Relaxed structures from a DFT study of Si on Mo's site at the top of the slip by 1/2[1-11] on (110) in Mo (Im-3m)

They can include metastable forms and reference structures, such as a clean host or a free molecule. Learned potentials proposed many of the starting structures, and made any amorphous part.

A guest at one site (Mo119Si), relaxed in r2SCAN with the slip held:
120
Lattice="7.2765 -5.1453 0 1.8191 10.2905 0 0.4548 -1.2863 22.4573" pbc="T T T"
Mo 5.456 -3.858 1.028
Mo 1.819 -1.286 1.029
Mo 4.549 -1.288 1.03
Mo 7.277 -1.287 1.028
Mo 0.909 1.287 1.03
Mo 3.638 1.286 1.029
Mo 6.366 1.287 1.031
Mo 2.729 3.859 1.029
Mo 5.458 3.859 1.027
Mo 8.187 3.859 1.029
Mo 1.819 6.432 1.024
Mo 4.548 6.431 1.033
Mo 7.277 -5.146 3.258
Mo 3.639 -2.57 3.261
Mo 6.365 -2.572 3.263
Mo 2.731 -0.002 3.262
Mo 5.457 -0.001 3.26
Mo 8.187 -0.002 3.263
Mo 1.819 2.574 3.259
Mo 4.545 2.572 3.263
Mo 7.276 2.571 3.256
Mo 3.637 5.148 3.257
Mo 6.37 5.144 3.263
Mo 2.727 7.719 3.264
Mo 5.457 -3.86 5.491
Mo 1.821 -1.289 5.49
Mo 4.549 -1.286 5.514
Mo 7.273 -1.284 5.49
Mo 0.91 1.286 5.484
Mo 3.639 1.287 5.49
Mo 6.367 1.288 5.492
Mo 2.73 3.86 5.491
Mo 5.457 3.859 5.492
Mo 8.184 3.858 5.491
Mo 1.819 6.432 5.494
Mo 4.548 6.431 5.492
Mo 7.281 -5.157 7.707
Mo 3.639 -2.577 7.718
Mo 6.386 -2.585 7.734
Mo 2.711 0.013 7.733
Mo 5.458 0.003 7.718
Mo 8.181 0.006 7.716
Mo 1.814 2.583 7.706
Mo 4.555 2.571 7.716
Mo 7.276 2.573 7.719
Mo 3.638 5.146 7.718
Mo 6.359 5.148 7.716
Mo 2.734 7.714 7.717
Si 0.914 1.289 9.838
Mo 5.481 -3.859 9.93
Mo 1.823 -1.291 9.94
Mo 4.548 -1.288 9.923
Mo 7.272 -1.284 9.939
Mo 3.618 1.283 9.926
Mo 6.387 1.286 9.932
Mo 2.702 3.83 9.932
Mo 5.456 3.862 9.944
Mo 8.21 3.887 9.933
Mo 1.818 6.431 9.945
Mo 4.524 6.434 9.934
Mo 6.863 -3.814 12.233
Mo 2.229 1.246 12.233
Mo 4.989 1.303 12.345
Mo 5.927 6.413 12.344
Mo 3.185 -1.288 12.352
Mo 5.91 -1.282 12.351
Mo 7.714 1.281 12.361
Mo 1.379 3.918 12.389
Mo 4.089 3.852 12.359
Mo 6.829 3.861 12.361
Mo 3.201 6.436 12.362
Mo 2.259 8.946 12.388
Mo 5.021 -2.586 14.55
Mo 7.735 -2.581 14.548
Mo 4.074 0.013 14.548
Mo 1.361 0.008 14.55
Mo 6.809 0.006 14.579
Mo 3.174 2.573 14.559
Mo 5.91 2.575 14.573
Mo 8.644 2.568 14.578
Mo 5.004 5.143 14.574
Mo 7.74 5.144 14.557
Mo 2.272 5.15 14.577
Mo 4.106 7.713 14.577
Mo 6.825 -3.858 16.786
Mo 3.188 -1.285 16.784
Mo 5.906 -1.288 16.782
Mo 2.27 1.287 16.784
Mo 4.997 1.29 16.794
Mo 7.729 1.285 16.797
Mo 1.364 3.856 16.788
Mo 4.093 3.859 16.794
Mo 6.824 3.859 16.795
Mo 3.185 6.432 16.798
Mo 5.917 6.428 16.792
Mo 2.275 9.007 16.788
Mo 5.004 -2.572 19.022
Mo 7.729 -2.573 19.02
Mo 1.366 -0.001 19.022
Mo 4.092 -0.001 19.021
Mo 6.823 -0.002 19.021
Mo 3.182 2.574 19.024
Mo 5.91 2.572 19.024
Mo 8.64 2.572 19.027
Mo 2.275 5.145 19.026
Mo 5.005 5.146 19.026
Mo 7.732 5.145 19.022
Mo 4.092 7.72 19.02
Mo 6.822 -3.858 21.253
Mo 3.184 -1.287 21.254
Mo 5.912 -1.286 21.252
Mo 2.273 1.286 21.252
Mo 5.004 1.286 21.254
Mo 7.73 1.288 21.253
Mo 1.364 3.858 21.255
Mo 4.092 3.857 21.255
Mo 6.821 3.859 21.257
Mo 3.186 6.431 21.256
Mo 5.912 6.433 21.252
Mo 2.274 9.005 21.253

A guest at one site (Mo119Si), relaxed in r2SCAN with the slip held:
120
Lattice="7.2765 -5.1453 0 1.8191 10.2905 0 0.4548 -1.2863 22.4573" pbc="T T T"
Mo 5.455 -3.858 1.033
Mo 1.822 -1.287 1.032
Mo 4.547 -1.289 1.031
Mo 7.279 -1.289 1.032
Mo 0.909 1.286 1.032
Mo 3.635 1.287 1.033
Mo 6.365 1.284 1.027
Mo 2.73 3.861 1.025
Mo 5.46 3.858 1.032
Mo 8.186 3.859 1.032
Mo 1.818 6.435 1.034
Mo 4.548 6.434 1.031
Mo 7.277 -5.146 3.255
Mo 3.638 -2.572 3.282
Mo 6.365 -2.572 3.259
Mo 2.729 -0.002 3.258
Mo 5.46 0.002 3.26
Mo 8.185 0 3.261
Mo 1.817 2.571 3.265
Mo 4.547 2.573 3.26
Mo 7.278 2.576 3.264
Mo 3.637 5.143 3.26
Mo 6.366 5.146 3.258
Mo 2.73 7.717 3.258
Mo 5.478 -3.873 5.515
Mo 1.799 -1.273 5.516
Mo 4.548 -1.285 5.486
Mo 7.272 -1.28 5.487
Mo 0.912 1.289 5.476
Mo 3.646 1.282 5.487
Mo 6.364 1.283 5.487
Mo 2.732 3.862 5.487
Mo 5.449 3.863 5.487
Mo 8.184 3.856 5.478
Mo 1.824 6.424 5.486
Mo 4.547 6.431 5.487
Si 7.277 -5.145 7.696
Mo 3.638 -2.574 7.706
Mo 6.359 -2.555 7.702
Mo 2.737 0.001 7.703
Mo 5.463 0.008 7.711
Mo 8.187 0 7.711
Mo 1.802 2.558 7.7
Mo 4.548 2.573 7.709
Mo 7.293 2.588 7.699
Mo 3.632 5.137 7.712
Mo 6.359 5.144 7.702
Mo 2.735 7.701 7.703
Mo 5.48 -3.906 9.87
Mo 4.535 -1.296 9.935
Mo 7.266 -1.284 9.922
Mo 1.793 -1.242 9.87
Mo 0.899 1.306 9.923
Mo 3.642 1.28 9.922
Mo 6.364 1.289 9.929
Mo 8.201 3.849 9.924
Mo 2.735 3.858 9.933
Mo 5.453 3.859 9.924
Mo 1.827 6.428 9.923
Mo 4.56 6.44 9.936
Mo 6.823 -3.86 12.339
Mo 3.165 -1.298 12.328
Mo 2.268 1.291 12.346
Mo 1.362 3.853 12.35
Mo 6.828 3.853 12.344
Mo 5.933 6.449 12.33
Mo 2.269 9.001 12.345
Mo 5.917 -1.273 12.355
Mo 4.998 1.279 12.352
Mo 7.733 1.288 12.352
Mo 4.099 3.867 12.356
Mo 3.179 6.421 12.354
Mo 5 -2.572 14.564
Mo 7.73 -2.573 14.57
Mo 1.366 -0.003 14.564
Mo 4.091 0.002 14.572
Mo 6.823 0.002 14.574
Mo 3.182 2.571 14.572
Mo 5.913 2.575 14.573
Mo 8.644 2.574 14.57
Mo 2.272 5.144 14.576
Mo 5.003 5.142 14.57
Mo 7.729 5.149 14.567
Mo 4.095 7.715 14.567
Mo 6.821 -3.86 16.791
Mo 3.183 -1.287 16.792
Mo 5.912 -1.286 16.795
Mo 2.273 1.287 16.796
Mo 5.002 1.286 16.795
Mo 7.731 1.287 16.797
Mo 1.365 3.857 16.795
Mo 4.095 3.859 16.797
Mo 6.822 3.858 16.792
Mo 3.183 6.432 16.793
Mo 5.912 6.434 16.794
Mo 2.275 9.005 16.794
Mo 5.003 -2.573 19.024
Mo 7.731 -2.571 19.029
Mo 1.364 -0.002 19.025
Mo 4.095 0.001 19.027
Mo 6.822 0 19.025
Mo 3.183 2.571 19.026
Mo 5.912 2.574 19.03
Mo 8.639 2.572 19.026
Mo 2.275 5.145 19.029
Mo 5.002 5.145 19.025
Mo 7.732 5.147 19.027
Mo 4.093 7.718 19.027
Mo 6.821 -3.86 21.256
Mo 3.183 -1.287 21.257
Mo 5.913 -1.286 21.26
Mo 2.274 1.287 21.256
Mo 5.003 1.285 21.252
Mo 7.732 1.287 21.257
Mo 1.364 3.859 21.251
Mo 4.093 3.86 21.261
Mo 6.821 3.859 21.257
Mo 3.183 6.431 21.256
Mo 5.913 6.432 21.258
Mo 2.274 9.006 21.258

A guest at one site (Mo119Si), relaxed in r2SCAN with the slip held:
120
Lattice="7.2765 -5.1453 0 1.8191 10.2905 0 0.4548 -1.2863 22.4573" pbc="T T T"
Mo 5.455 -3.858 1.029
Mo 1.821 -1.286 1.03
Mo 7.274 -1.287 1.03
Mo 0.911 1.286 1.027
Mo 3.64 1.285 1.029
Mo 6.369 1.288 1.032
Mo 2.727 3.855 1.035
Mo 5.457 3.859 1.03
Mo 8.188 3.862 1.036
Mo 1.818 6.432 1.031
Mo 4.547 6.43 1.032
Mo 4.547 -1.286 1.055
Mo 7.272 -5.149 3.248
Mo 1.822 2.576 3.25
Mo 3.637 -2.572 3.256
Mo 6.392 -2.59 3.285
Mo 2.705 0.016 3.285
Mo 5.459 0 3.256
Mo 8.182 0.005 3.259
Mo 4.555 2.569 3.258
Mo 7.272 2.57 3.257
Mo 3.642 5.149 3.257
Mo 6.36 5.148 3.258
Mo 2.734 7.713 3.259
Mo 5.445 -3.857 5.48
Mo 1.824 -1.293 5.481
Mo 4.549 -1.286 5.483
Mo 7.272 -1.278 5.484
Si 0.909 1.286 5.48
Mo 3.65 1.285 5.48
Mo 6.374 1.295 5.481
Mo 2.713 3.836 5.483
Mo 5.457 3.859 5.486
Mo 8.202 3.881 5.483
Mo 1.819 6.432 5.481
Mo 4.541 6.423 5.482
Mo 7.273 -5.144 7.709
Mo 3.636 -2.573 7.699
Mo 6.394 -2.597 7.67
Mo 2.703 0.023 7.67
Mo 5.459 0 7.699
Mo 8.179 0.005 7.699
Mo 1.823 2.572 7.71
Mo 4.557 2.568 7.702
Mo 7.275 2.569 7.701
Mo 3.638 5.149 7.702
Mo 6.358 5.15 7.701
Mo 2.736 7.712 7.699
Mo 5.455 -3.854 9.932
Mo 1.824 -1.281 9.918
Mo 4.548 -1.288 9.877
Mo 7.271 -1.291 9.919
Mo 0.911 1.283 9.934
Mo 3.643 1.278 9.931
Mo 6.366 1.284 9.923
Mo 2.727 3.859 9.905
Mo 5.456 3.861 9.917
Mo 8.186 3.862 9.903
Mo 1.818 6.433 9.923
Mo 4.549 6.434 9.924
Mo 3.189 -1.282 12.343
Mo 5.903 -1.289 12.341
Mo 1.363 3.862 12.34
Mo 4.093 3.852 12.344
Mo 6.827 3.863 12.344
Mo 2.277 9.002 12.34
Mo 6.82 -3.856 12.359
Mo 2.274 1.289 12.355
Mo 5.004 1.295 12.361
Mo 7.731 1.281 12.354
Mo 3.184 6.433 12.355
Mo 5.91 6.423 12.36
Mo 5.001 -2.57 14.574
Mo 7.73 -2.573 14.57
Mo 1.365 -0.001 14.573
Mo 4.093 -0.001 14.571
Mo 6.823 -0.003 14.574
Mo 3.182 2.575 14.577
Mo 5.913 2.573 14.573
Mo 8.639 2.573 14.574
Mo 2.275 5.144 14.572
Mo 5.003 5.145 14.576
Mo 7.733 5.144 14.572
Mo 4.092 7.72 14.57
Mo 6.821 -3.858 16.797
Mo 3.183 -1.286 16.798
Mo 5.912 -1.286 16.796
Mo 2.273 1.286 16.797
Mo 5.005 1.286 16.798
Mo 7.733 1.287 16.794
Mo 1.364 3.86 16.799
Mo 4.093 3.857 16.795
Mo 6.821 3.859 16.8
Mo 3.184 6.431 16.799
Mo 5.911 6.431 16.795
Mo 2.274 9.005 16.796
Mo 5.003 -2.572 19.032
Mo 7.732 -2.572 19.029
Mo 1.364 0 19.031
Mo 4.093 -0.001 19.029
Mo 6.822 0 19.033
Mo 3.184 2.572 19.029
Mo 5.912 2.573 19.024
Mo 8.641 2.573 19.03
Mo 2.274 5.146 19.023
Mo 5.002 5.146 19.033
Mo 7.731 5.145 19.029
Mo 4.092 7.718 19.029
Mo 6.821 -3.858 21.262
Mo 3.186 -1.286 21.261
Mo 5.911 -1.289 21.258
Mo 2.274 1.287 21.26
Mo 5 1.286 21.262
Mo 7.73 1.284 21.253
Mo 1.366 3.857 21.262
Mo 4.094 3.861 21.254
Mo 6.825 3.859 21.261
Mo 3.183 6.434 21.263
Mo 5.912 6.434 21.258
Mo 2.273 9.004 21.26

A guest at one site (Mo119Si), relaxed in r2SCAN with the slip held:
120
Lattice="7.2765 -5.1453 0 1.8191 10.2905 0 0.4548 -1.2863 22.4573" pbc="T T T"
Mo 4.549 -1.286 1.03
Mo 7.272 -1.282 1.031
Mo 0.913 1.29 1.021
Mo 3.644 1.284 1.03
Mo 6.363 1.283 1.028
Mo 2.732 3.863 1.028
Mo 5.451 3.861 1.03
Mo 8.184 3.856 1.022
Mo 1.824 6.426 1.03
Mo 4.547 6.432 1.029
Mo 5.481 -3.877 1.058
Mo 1.796 -1.27 1.058
Si 7.276 -5.145 3.258
Mo 3.638 -2.573 3.254
Mo 6.363 -2.566 3.254
Mo 2.739 -0.001 3.251
Mo 5.463 0.009 3.253
Mo 8.186 0 3.251
Mo 1.804 2.55 3.253
Mo 4.548 2.573 3.253
Mo 7.292 2.595 3.253
Mo 3.632 5.136 3.254
Mo 6.356 5.147 3.25
Mo 2.733 7.711 3.253
Mo 1.795 -1.27 5.45
Mo 5.482 -3.875 5.451
Mo 4.55 -1.287 5.478
Mo 7.271 -1.281 5.477
Mo 0.914 1.29 5.485
Mo 3.644 1.283 5.478
Mo 6.364 1.282 5.479
Mo 2.731 3.863 5.479
Mo 5.451 3.862 5.478
Mo 8.181 3.855 5.484
Mo 1.824 6.426 5.477
Mo 4.546 6.432 5.479
Mo 7.277 -5.145 7.702
Mo 3.639 -2.573 7.674
Mo 6.367 -2.573 7.7
Mo 2.731 -0.002 7.701
Mo 5.457 0.001 7.697
Mo 8.186 0.001 7.7
Mo 1.817 2.571 7.694
Mo 4.548 2.573 7.701
Mo 7.278 2.574 7.694
Mo 3.638 5.144 7.697
Mo 6.365 5.147 7.7
Mo 2.73 7.718 7.699
Mo 5.455 -3.857 9.915
Mo 1.821 -1.291 9.914
Mo 4.548 -1.292 9.922
Mo 7.277 -1.286 9.915
Mo 0.908 1.289 9.917
Mo 3.631 1.29 9.916
Mo 6.364 1.289 9.932
Mo 2.731 3.861 9.931
Mo 5.463 3.855 9.915
Mo 8.189 3.855 9.917
Mo 1.818 6.432 9.916
Mo 4.548 6.435 9.921
Mo 6.824 -3.861 12.349
Mo 3.181 -1.288 12.348
Mo 6.817 3.861 12.348
Mo 3.181 6.43 12.348
Mo 5.914 -1.284 12.351
Mo 2.279 1.284 12.354
Mo 5.006 1.278 12.355
Mo 7.733 1.289 12.362
Mo 1.364 3.854 12.357
Mo 4.091 3.865 12.357
Mo 5.912 6.436 12.35
Mo 2.271 9.009 12.351
Mo 5.003 -2.573 14.573
Mo 7.732 -2.572 14.578
Mo 1.365 -0.002 14.574
Mo 4.094 0 14.577
Mo 6.823 0 14.574
Mo 3.184 2.571 14.574
Mo 5.91 2.574 14.58
Mo 8.639 2.573 14.574
Mo 2.275 5.145 14.58
Mo 5.003 5.145 14.573
Mo 7.731 5.147 14.576
Mo 4.092 7.717 14.576
Mo 6.821 -3.86 16.799
Mo 3.183 -1.287 16.799
Mo 5.913 -1.286 16.804
Mo 2.274 1.287 16.8
Mo 5.003 1.284 16.793
Mo 7.732 1.288 16.8
Mo 1.365 3.857 16.793
Mo 4.093 3.861 16.804
Mo 6.821 3.859 16.798
Mo 3.183 6.432 16.798
Mo 5.912 6.433 16.802
Mo 2.274 9.005 16.801
Mo 5.001 -2.576 19.03
Mo 7.732 -2.575 19.034
Mo 1.364 -0.001 19.033
Mo 4.091 0 19.034
Mo 6.82 -0.002 19.026
Mo 3.184 2.574 19.026
Mo 5.915 2.573 19.035
Mo 8.641 2.573 19.033
Mo 2.273 5.149 19.035
Mo 5.003 5.147 19.031
Mo 7.73 5.146 19.034
Mo 4.095 7.717 19.034
Mo 6.819 -3.859 21.259
Mo 3.185 -1.288 21.258
Mo 5.914 -1.284 21.262
Mo 2.273 1.284 21.264
Mo 5.002 1.286 21.259
Mo 7.733 1.289 21.264
Mo 1.364 3.859 21.259
Mo 4.091 3.858 21.261
Mo 6.82 3.861 21.258
Mo 3.185 6.431 21.259
Mo 5.912 6.431 21.283
Mo 2.274 9.005 21.255

A guest at one site (Mo119Si), relaxed in r2SCAN with the slip held:
120
Lattice="7.2765 -5.1453 0 1.8191 10.2905 0 0.4548 -1.2863 22.4573" pbc="T T T"
Mo 5.447 -3.858 1.025
Mo 1.823 -1.295 1.025
Mo 4.548 -1.286 1.026
Mo 7.271 -1.276 1.027
Si 0.91 1.288 1.021
Mo 3.648 1.286 1.024
Mo 6.373 1.294 1.025
Mo 2.713 3.837 1.026
Mo 5.457 3.859 1.026
Mo 8.203 3.879 1.026
Mo 1.819 6.431 1.025
Mo 4.543 6.423 1.025
Mo 3.638 -2.573 3.249
Mo 6.391 -2.588 3.221
Mo 2.703 0.016 3.22
Mo 5.458 0 3.249
Mo 8.181 0.005 3.248
Mo 4.554 2.57 3.248
Mo 7.274 2.568 3.249
Mo 3.641 5.149 3.25
Mo 6.361 5.148 3.248
Mo 2.734 7.712 3.247
Mo 7.272 -5.149 3.256
Mo 1.823 2.577 3.254
Mo 5.457 -3.857 5.478
Mo 1.82 -1.286 5.477
Mo 4.547 -1.286 5.454
Mo 7.276 -1.286 5.478
Mo 0.909 1.286 5.48
Mo 3.639 1.285 5.478
Mo 6.368 1.289 5.476
Mo 2.726 3.856 5.472
Mo 5.458 3.859 5.477
Mo 8.189 3.861 5.472
Mo 1.819 6.432 5.477
Mo 4.547 6.428 5.475
Mo 7.277 -5.146 7.698
Mo 3.639 -2.569 7.699
Mo 6.366 -2.572 7.697
Mo 2.73 0 7.696
Mo 5.456 -0.002 7.7
Mo 8.187 -0.003 7.695
Mo 1.819 2.573 7.699
Mo 4.544 2.574 7.695
Mo 7.275 2.571 7.706
Mo 3.64 5.147 7.707
Mo 6.371 5.144 7.695
Mo 2.728 7.719 7.696
Mo 5.458 -3.858 9.919
Mo 1.819 -1.287 9.922
Mo 4.547 -1.287 9.917
Mo 7.278 -1.281 9.922
Mo 0.908 1.284 9.92
Mo 3.639 1.287 9.922
Mo 6.365 1.289 9.914
Mo 2.727 3.855 9.924
Mo 5.459 3.862 9.933
Mo 8.186 3.857 9.924
Mo 1.819 6.434 9.933
Mo 4.55 6.426 9.916
Mo 5.91 6.43 12.35
Mo 6.822 -3.858 12.354
Mo 3.184 -1.286 12.354
Mo 5.913 -1.289 12.351
Mo 2.274 1.289 12.354
Mo 5.005 1.286 12.354
Mo 7.734 1.283 12.354
Mo 1.364 3.859 12.36
Mo 4.092 3.859 12.355
Mo 6.822 3.859 12.363
Mo 3.182 6.434 12.362
Mo 2.273 9.006 12.355
Mo 5.003 -2.573 14.58
Mo 7.731 -2.573 14.579
Mo 1.363 0 14.579
Mo 4.093 0 14.576
Mo 6.821 0.001 14.582
Mo 3.183 2.572 14.579
Mo 5.913 2.572 14.572
Mo 8.641 2.573 14.581
Mo 2.275 5.146 14.573
Mo 5.003 5.146 14.583
Mo 7.73 5.145 14.578
Mo 4.094 7.718 14.577
Mo 6.82 -3.859 16.805
Mo 3.185 -1.286 16.804
Mo 5.91 -1.288 16.801
Mo 2.274 1.286 16.803
Mo 5 1.286 16.805
Mo 7.73 1.284 16.796
Mo 1.364 3.856 16.805
Mo 4.094 3.861 16.797
Mo 6.824 3.859 16.805
Mo 3.184 6.434 16.806
Mo 5.913 6.434 16.801
Mo 2.274 9.005 16.803
Mo 7.729 -2.571 19.032
Mo 1.365 0 19.029
Mo 4.094 -0.002 19.031
Mo 6.824 0.003 19.034
Mo 3.18 2.569 19.035
Mo 5.912 2.573 19.031
Mo 8.644 2.576 19.037
Mo 2.273 5.145 19.033
Mo 5.001 5.143 19.034
Mo 7.73 5.148 19.031
Mo 4.094 7.717 19.032
Mo 5.003 -2.573 19.055
Mo 6.846 -3.875 21.287
Mo 3.161 -1.271 21.285
Mo 5.913 -1.286 21.258
Mo 2.276 1.291 21.251
Mo 5.008 1.284 21.258
Mo 7.727 1.283 21.258
Mo 1.36 3.864 21.259
Mo 4.096 3.863 21.258
Mo 6.816 3.861 21.259
Mo 3.189 6.427 21.259
Mo 5.911 6.431 21.258
Mo 2.27 8.999 21.25
